Relaxed surfaces of CuCd2BSe4 (I-4)

Miller indices refer to the conventional cell with roughly a = 5.7 Å, c = 10.9 Å. A slab's termination, or an adsorbate's site, needn't be the most stable one. Unless it was free, the lattice is the bulk crystal's, which may come from another functional.

A (102) slab (6 B, 12 Cd, 6 Cu and 24 Se atoms), relaxed in r2SCAN with the first 16 atoms held:
48
Lattice="5.7349 0 0 0 15.7518 0 0 0 24.7065" pbc="T T F"
Se 1.588 5.615 11.121
Cd 0 3.462 11.438
Cu 0 7.4 11.438
Se 1.083 9.553 11.409
B 0 11.338 11.438
Cd 0 15.276 11.438
Se 1.785 1.453 11.62
Se 1.279 12.979 11.602
Se 4.456 11.403 13.086
B 2.867 1.374 13.403
Cd 2.867 5.312 13.403
Cd 2.867 9.25 13.403
Cu 2.867 13.188 13.403
Se 3.95 15.341 13.374
Se 4.147 3.015 13.567
Se 4.652 7.241 13.586
Se 1.478 9.754 7.009
Se 1.235 13.829 7.322
Se 1.385 1.294 7.461
Se 1.924 5.633 7.626
Cu 0.575 11.678 7.949
Cd 0.375 3.598 8.013
Cd 0.296 7.722 8.014
B 0.387 15.45 8.047
Se 4.466 15.577 9.144
Cd 2.726 9.611 9.286
Cu 2.802 1.66 9.396
Cd 2.852 13.34 9.397
Se 3.957 3.767 9.456
B 2.876 5.577 9.451
Se 4.061 7.27 9.678
Se 4.666 11.413 9.657
Se 1.539 1.526 15.034
Cd 0.058 15.104 15.349
Se 1.06 5.331 15.362
B 0.019 7.158 15.404
Cd 5.629 10.964 15.441
Se 1.316 8.802 15.496
Se 1.709 12.981 15.501
Cu 5.386 3.312 15.622
Cu 3.293 9.16 16.716
B 3.216 12.948 16.77
Cd 3.286 1.176 16.92
Cd 3.26 5.133 16.874
Se 4.681 7.307 17.129
Se 3.963 11.274 17.47
Se 4.187 14.523 17.481
Se 4.583 3.132 17.848

A (103) slab (4 B, 8 Cd, 4 Cu and 16 Se atoms), relaxed in r2SCAN with the first 13 atoms held:
32
Lattice="5.7349 0 0 -2.8675 10.1559 0 0 0 26.1853" pbc="T T F"
Se 1.279 0.584 11.091
Cd 0 2.869 11.374
Se 1.785 4.726 11.927
Cd 0 6.733 12.137
Se 1.588 8.906 12.242
Cu 2.867 0.441 12.899
Se 3.95 2.559 13.287
B 2.867 4.304 13.661
Se -1.588 5.883 14.139
Cd 2.867 8.168 14.423
Se -1.083 10.024 14.975
Cd 0 1.875 15.185
Se 1.588 4.049 15.29
Se 1.056 2.062 7.276
Se 1.379 5.337 7.796
B 0.403 3.653 8.128
Cd 0.369 7.472 8.8
Se 1.89 9.566 8.808
Cd 2.947 1.375 8.955
Se 4.45 3.655 9.234
Cu 2.779 5.384 9.749
Se -1.801 7.413 10.264
B 2.861 9.203 10.59
Cu -0.283 5.724 16.165
Se 1.092 7.833 16.348
B 0.02 9.611 16.723
Se 4.08 1.141 17.156
Cd 3.275 3.68 17.161
Cd 3.275 7.354 17.8
Cu 0.15 0.322 18.156
Se -1.019 5.284 18.409
Se -0.873 9.326 18.57

A (105) slab (6 B, 12 Cd, 6 Cu and 24 Se atoms), relaxed in r2SCAN with the first 19 atoms held:
48
Lattice="5.7349 0 0 -2.8675 15.3199 0 0 0 27.5457" pbc="T T F"
Se -1.588 15.039 11.51
Cd 0 10.904 11.737
Se 3.95 6.585 12.033
Cd 0 1.902 12.242
Se 1.588 13.013 12.273
B 2.867 8.22 12.747
Se 1.785 3.612 13.153
Cu 0 14.538 13.252
Se -1.588 9.672 13.53
Cd 0 5.537 13.758
Se 3.95 1.217 14.054
Se 1.588 7.646 14.293
Cd 2.867 11.855 14.263
B 2.867 2.853 14.768
Se -1.083 13.565 15.173
Cu 0 9.171 15.273
Se 4.147 4.305 15.551
Cd 0 0.17 15.778
Se 1.083 11.17 16.075
Se 1.357 2.141 7.888
Cu 0.137 0.316 8.294
Se 1.721 13.977 9.043
B 0.482 3.378 9.151
Se 1.504 5.057 9.2
Cd 2.966 0.665 9.592
Se -1.484 12.167 9.853
Cu 3.018 10.355 10.104
Se 4.538 3.04 10.161
Cd 0.24 6.804 10.501
B 2.905 13.537 10.706
Se 1.712 8.884 11.137
Cu 2.868 4.589 11.192
Se 1.538 2.318 16.31
Cd 2.872 6.503 16.337
B 0.01 12.858 16.789
Se -0.945 8.136 17.184
Cu -0.242 3.772 17.522
Se 1.329 14.205 17.628
Cd 2.975 10.069 17.713
Cd 3.249 1.299 17.993
Se 1.172 5.698 18.164
Se -1.36 12.374 18.33
B 0.184 7.384 18.932
Cd 0.053 10.617 19.363
Se 4.654 2.753 19.504
Cd 3.469 5.05 19.488
Se 1.636 8.754 19.669
Se -0.998 7.05 20.488
